Relaxed structures: C2/m Al2O3(100) on Amm2 BaTiO3(010)

4 cells of Al2O3(100) on 3 of BaTiO3(010), with [001] along [001]; the film is strained by +2.6% and +1.3% in the plane and −1.8% along its normal. The learned potential PET-MAD placed the film on the substrate, for up to three pairs of terminations. DFT then relaxed up to 6 Å on each side of the interface, with the rest of the substrate held and the rest of the film rigid, and the same atoms of each slab alone.

The interface (64 Al, 21 Ba, 159 O and 21 Ti atoms), relaxed in r2SCAN+rVV10:
265
Lattice="0 5.6833 0 -11.9147 0 0 0 0 56" pbc="T T F"
O -9.931 1.417 7.071
O -5.96 1.417 7.071
O -1.988 1.417 7.071
Ba -11.912 0.006 8.13
Ba -7.94 0.006 8.13
Ba -3.968 0.006 8.13
O -7.948 3.015 8.228
O -3.977 3.015 8.228
O -0.005 3.015 8.228
Ti -9.919 2.628 8.313
Ti -5.948 2.628 8.313
Ti -1.976 2.628 8.313
O -9.932 4.432 9.614
O -5.961 4.432 9.614
O -1.989 4.432 9.614
O -9.928 1.513 9.733
O -5.957 1.513 9.733
O -1.985 1.513 9.733
O -7.946 0.065 11.063
O -3.975 0.065 11.063
O -0.003 0.065 11.063
Ba -11.912 2.854 11.113
Ba -7.94 2.854 11.113
Ba -3.969 2.854 11.113
Ti -9.923 5.599 11.06
Ti -5.951 5.599 11.06
Ti -1.98 5.599 11.06
O -9.929 1.513 12.523
O -5.957 1.513 12.523
O -1.986 1.513 12.523
O -9.929 4.354 12.477
O -5.957 4.354 12.477
O -1.986 4.354 12.477
Ba -7.943 0.007 13.917
Ba -3.972 0.007 13.917
Ba 0 0.007 13.917
Ti -9.929 2.783 13.917
Ti -5.957 2.783 13.917
Ti -1.986 2.783 13.917
O -7.943 2.919 13.917
O -3.972 2.919 13.917
O 0 2.919 13.917
O -9.929 1.513 15.311
O -5.957 1.513 15.311
O -1.986 1.513 15.311
O -9.929 4.354 15.357
O -5.957 4.354 15.357
O -1.986 4.354 15.357
O -7.943 0.078 16.751
O -3.972 0.078 16.751
O 0 0.078 16.751
Ba -7.943 2.849 16.751
Ba -3.972 2.849 16.751
Ba 0 2.849 16.751
Ti -9.929 5.625 16.751
Ti -5.957 5.625 16.751
Ti -1.986 5.625 16.751
O -9.929 4.354 18.145
O -5.957 4.354 18.145
O -1.986 4.354 18.145
O -9.929 1.513 18.192
O -5.957 1.513 18.192
O -1.986 1.513 18.192
Ba -7.943 0.007 19.586
Ba -3.972 0.007 19.586
Ba 0 0.007 19.586
Ti -9.929 2.783 19.586
Ti -5.957 2.783 19.586
Ti -1.986 2.783 19.586
O -7.943 2.919 19.586
O -3.972 2.919 19.586
O 0 2.919 19.586
O -9.918 1.53 20.966
O -5.955 1.532 20.968
O -1.978 1.516 20.957
O -1.977 4.352 21.032
O -9.904 4.351 21.095
O -5.96 4.356 21.095
Ba -0.006 2.878 22.347
O -11.845 0.078 22.436
O -7.903 0.118 22.421
O -3.946 0.079 22.426
Ba -7.955 2.878 22.412
Ba -3.993 2.878 22.354
Ti -2.065 5.637 22.419
Ti -9.98 5.631 22.485
Ti -6.046 5.632 22.487
O -1.968 1.526 23.733
O -5.933 1.539 23.796
O -9.92 1.556 23.789
O -1.96 4.486 23.856
O -9.829 4.504 24.001
O -6.012 4.483 23.994
Ti -2.005 2.782 25.017
O -3.891 3.126 25.022
O -0.014 3.127 25.019
Ti -10.002 2.765 25.104
Ti -5.95 2.762 25.11
O -7.91 2.907 25.325
Ba -3.902 0.068 25.468
Ba -0.08 0.067 25.468
Ba -7.96 0.076 25.789
O -1.962 1.715 26.444
O -10.321 1.709 26.488
O -5.517 1.743 26.49
O -3.551 0.461 28.203
O -0.371 0.458 28.204
Al -1.961 1.812 28.303
O -3.504 3.048 28.294
O -0.415 3.043 28.291
O -9.264 0.503 28.364
O -6.566 0.507 28.36
Al -10.821 1.8 28.363
Al -5.014 1.81 28.364
O -9.323 3.076 28.418
O -6.512 3.08 28.427
Al -7.915 1.847 28.698
Al -3.473 4.617 29.145
Al -0.446 4.612 29.144
Al -9.38 4.644 29.258
Al -6.453 4.65 29.258
O -10.897 4.66 30.142
O -4.936 4.663 30.142
O -1.959 4.657 30.073
O -1.96 1.731 30.192
O -7.917 4.656 30.229
O -10.874 1.746 30.265
O -4.959 1.748 30.266
O -7.917 1.767 30.464
Al -3.439 1.782 31.172
Al -0.479 1.781 31.171
Al -9.451 1.79 31.319
Al -6.383 1.792 31.319
O -3.434 3.357 31.989
O -0.484 3.356 31.988
Al -10.913 4.544 31.993
Al -7.916 4.523 32.034
Al -4.919 4.544 31.993
Al -1.959 4.544 31.956
O -3.437 0.238 32.131
O -0.481 0.237 32.13
O -9.434 3.373 32.077
O -6.4 3.373 32.078
O -9.431 0.222 32.176
O -6.402 0.223 32.176
O -10.894 4.723 33.895
O -7.915 4.723 33.895
O -4.937 4.723 33.895
O -1.958 4.723 33.895
O -10.894 1.584 34.021
O -7.916 1.584 34.021
O -4.937 1.584 34.021
O -1.958 1.584 34.021
Al -9.405 0.409 34.059
Al -6.426 0.409 34.059
Al -3.447 0.409 34.059
Al -0.469 0.409 34.059
Al -10.894 3.166 34.799
Al -7.915 3.166 34.799
Al -4.936 3.166 34.799
Al -1.958 3.166 34.799
O -9.404 3.221 35.745
O -6.426 3.221 35.745
O -3.447 3.221 35.745
O -0.468 3.221 35.745
O -9.403 0.287 35.907
O -6.425 0.287 35.907
O -3.446 0.287 35.907
O -0.467 0.287 35.907
Al -10.893 0.341 36.853
Al -7.914 0.341 36.853
Al -4.935 0.341 36.853
Al -1.957 0.341 36.853
O -10.892 1.924 37.631
O -7.914 1.924 37.631
O -4.935 1.924 37.631
O -1.956 1.924 37.631
Al -9.403 3.099 37.593
Al -6.424 3.099 37.593
Al -3.446 3.099 37.593
Al -0.467 3.099 37.593
O -10.892 4.467 37.757
O -7.913 4.467 37.757
O -4.935 4.467 37.757
O -1.956 4.467 37.757
O -9.405 3.28 39.493
O -6.426 3.28 39.493
O -3.447 3.28 39.493
O -0.469 3.28 39.493
O -9.405 0.14 39.619
O -6.426 0.14 39.619
O -3.448 0.14 39.619
O -0.469 0.14 39.619
Al -10.894 4.648 39.657
Al -7.915 4.648 39.657
Al -4.937 4.648 39.657
Al -1.958 4.648 39.657
Al -9.405 1.722 40.397
Al -6.426 1.722 40.397
Al -3.447 1.722 40.397
Al -0.468 1.722 40.397
O -10.894 1.777 41.343
O -7.915 1.777 41.343
O -4.936 1.777 41.343
O -1.958 1.777 41.343
O -10.893 4.527 41.504
O -7.914 4.527 41.504
O -4.935 4.527 41.504
O -1.957 4.527 41.504
Al -9.403 4.581 42.451
Al -6.425 4.581 42.451
Al -3.446 4.581 42.451
Al -0.467 4.581 42.451
O -9.403 0.48 43.229
O -6.424 0.48 43.229
O -3.445 0.48 43.229
O -0.467 0.48 43.229
Al -10.892 1.655 43.191
Al -7.914 1.655 43.191
Al -4.935 1.655 43.191
Al -1.956 1.655 43.191
O -9.403 3.023 43.355
O -6.424 3.023 43.355
O -3.445 3.023 43.355
O -0.467 3.023 43.355
O -10.888 1.827 45.084
O -7.909 1.827 45.084
O -4.931 1.827 45.084
O -1.952 1.827 45.084
O -10.888 4.35 45.191
O -7.91 4.35 45.191
O -4.931 4.35 45.191
O -1.952 4.35 45.191
Al -9.4 3.188 45.278
Al -6.421 3.188 45.278
Al -3.442 3.188 45.278
Al -0.464 3.188 45.278
Al -10.889 0.254 45.937
Al -7.91 0.254 45.937
Al -4.932 0.254 45.937
Al -1.953 0.254 45.937
O -9.4 0.29 46.865
O -6.421 0.29 46.865
O -3.442 0.29 46.865
O -0.464 0.29 46.865
O -9.403 3.083 47.15
O -6.424 3.083 47.15
O -3.445 3.083 47.15
O -0.467 3.083 47.15
Al -10.892 3.103 48.13
Al -7.913 3.103 48.13
Al -4.934 3.103 48.13
Al -1.956 3.103 48.13
Al -9.403 0.273 48.675
Al -6.424 0.273 48.675
Al -3.446 0.273 48.675
Al -0.467 0.273 48.675
O -10.893 1.49 48.928
O -7.914 1.49 48.928
O -4.935 1.49 48.928
O -1.957 1.49 48.928
O -10.893 4.728 48.906
O -7.915 4.728 48.906
O -4.936 4.728 48.906
O -1.958 4.728 48.906

The strained slab of C2/m Al2O3(100) alone (64 Al and 96 O atoms), relaxed in r2SCAN+rVV10:
160
Lattice="0 5.6833 0 -11.9147 0 0 0 0 34.56" pbc="T T F"
O -9.401 0.587 6.979
O -6.422 0.587 6.979
O -3.443 0.587 6.98
O -0.465 0.586 6.979
O -9.401 3.038 7.003
O -6.422 3.038 7.003
O -3.443 3.038 7.003
O -0.464 3.038 7.003
Al -10.89 1.808 7.227
Al -7.911 1.808 7.227
Al -4.933 1.808 7.227
Al -1.954 1.808 7.227
Al -9.4 4.659 7.779
Al -6.422 4.659 7.779
Al -3.443 4.659 7.779
Al -0.465 4.659 7.779
O -10.89 4.677 8.758
O -7.911 4.677 8.758
O -4.933 4.677 8.758
O -1.954 4.677 8.758
O -10.89 1.785 9.036
O -7.911 1.785 9.036
O -4.933 1.785 9.036
O -1.954 1.785 9.036
Al -9.401 1.823 9.967
Al -6.422 1.823 9.966
Al -3.443 1.823 9.967
Al -0.465 1.823 9.967
Al -10.89 4.574 10.63
Al -7.912 4.574 10.63
Al -4.933 4.574 10.63
Al -1.954 4.574 10.63
O -9.401 3.411 10.705
O -6.422 3.411 10.705
O -3.443 3.411 10.706
O -0.465 3.411 10.706
O -9.401 0.249 10.817
O -6.422 0.248 10.816
O -3.444 0.248 10.817
O -0.464 0.249 10.817
O -10.89 4.739 12.55
O -7.911 4.739 12.55
O -4.933 4.739 12.55
O -1.954 4.739 12.55
Al -9.401 0.424 12.715
Al -6.422 0.424 12.715
Al -3.443 0.424 12.715
Al -0.465 0.424 12.715
O -10.89 1.599 12.677
O -7.912 1.599 12.677
O -4.933 1.599 12.677
O -1.954 1.599 12.677
Al -10.89 3.181 13.455
Al -7.911 3.181 13.455
Al -4.933 3.181 13.455
Al -1.954 3.181 13.455
O -9.401 3.236 14.401
O -6.422 3.236 14.401
O -3.443 3.236 14.401
O -0.465 3.236 14.401
O -9.4 0.302 14.562
O -6.421 0.302 14.562
O -3.442 0.302 14.562
O -0.464 0.302 14.562
Al -10.889 0.356 15.508
Al -7.91 0.356 15.508
Al -4.932 0.356 15.508
Al -1.953 0.356 15.508
Al -9.399 3.114 16.248
Al -6.42 3.114 16.248
Al -3.442 3.114 16.248
Al -0.463 3.114 16.248
O -10.888 1.939 16.287
O -7.91 1.939 16.287
O -4.931 1.939 16.287
O -1.952 1.939 16.287
O -10.888 4.482 16.413
O -7.909 4.482 16.413
O -4.931 4.482 16.413
O -1.952 4.482 16.413
O -9.401 3.295 18.148
O -6.422 3.295 18.148
O -3.443 3.295 18.148
O -0.465 3.295 18.148
O -9.401 0.155 18.275
O -6.422 0.155 18.275
O -3.444 0.155 18.275
O -0.465 0.155 18.275
Al -10.89 4.663 18.313
Al -7.912 4.663 18.313
Al -4.933 4.663 18.313
Al -1.954 4.663 18.313
Al -9.401 1.738 19.053
Al -6.422 1.738 19.053
Al -3.443 1.738 19.053
Al -0.465 1.738 19.053
O -10.89 1.792 19.999
O -7.911 1.792 19.999
O -4.933 1.792 19.999
O -1.954 1.792 19.999
O -10.889 4.542 20.16
O -7.91 4.542 20.16
O -4.932 4.542 20.16
O -1.953 4.542 20.16
Al -9.4 4.596 21.106
Al -6.421 4.596 21.106
Al -3.442 4.596 21.106
Al -0.464 4.596 21.106
Al -10.889 1.67 21.846
Al -7.91 1.67 21.846
Al -4.931 1.67 21.846
Al -1.952 1.67 21.846
O -9.399 0.495 21.885
O -6.42 0.495 21.885
O -3.442 0.495 21.885
O -0.463 0.495 21.885
O -9.399 3.039 22.01
O -6.42 3.039 22.01
O -3.441 3.039 22.01
O -0.463 3.039 22.01
O -10.884 1.842 23.739
O -7.905 1.842 23.739
O -4.927 1.842 23.739
O -1.948 1.842 23.739
O -10.885 4.365 23.847
O -7.906 4.365 23.847
O -4.927 4.365 23.847
O -1.948 4.365 23.847
Al -9.396 3.203 23.933
Al -6.417 3.203 23.933
Al -3.438 3.203 23.933
Al -0.46 3.203 23.933
Al -10.885 0.269 24.592
Al -7.907 0.269 24.592
Al -4.928 0.269 24.592
Al -1.949 0.269 24.592
O -9.396 0.305 25.521
O -6.417 0.305 25.521
O -3.438 0.305 25.521
O -0.46 0.305 25.521
O -9.399 3.099 25.806
O -6.42 3.099 25.806
O -3.441 3.099 25.806
O -0.463 3.099 25.806
Al -10.888 3.118 26.785
Al -7.909 3.118 26.785
Al -4.93 3.118 26.785
Al -1.952 3.118 26.785
Al -9.399 0.288 27.331
Al -6.42 0.288 27.331
Al -3.442 0.288 27.331
Al -0.463 0.288 27.331
O -10.889 1.505 27.583
O -7.91 1.505 27.583
O -4.932 1.505 27.583
O -1.953 1.505 27.583
O -10.89 4.743 27.561
O -7.911 4.743 27.561
O -4.932 4.743 27.561
O -1.954 4.743 27.561
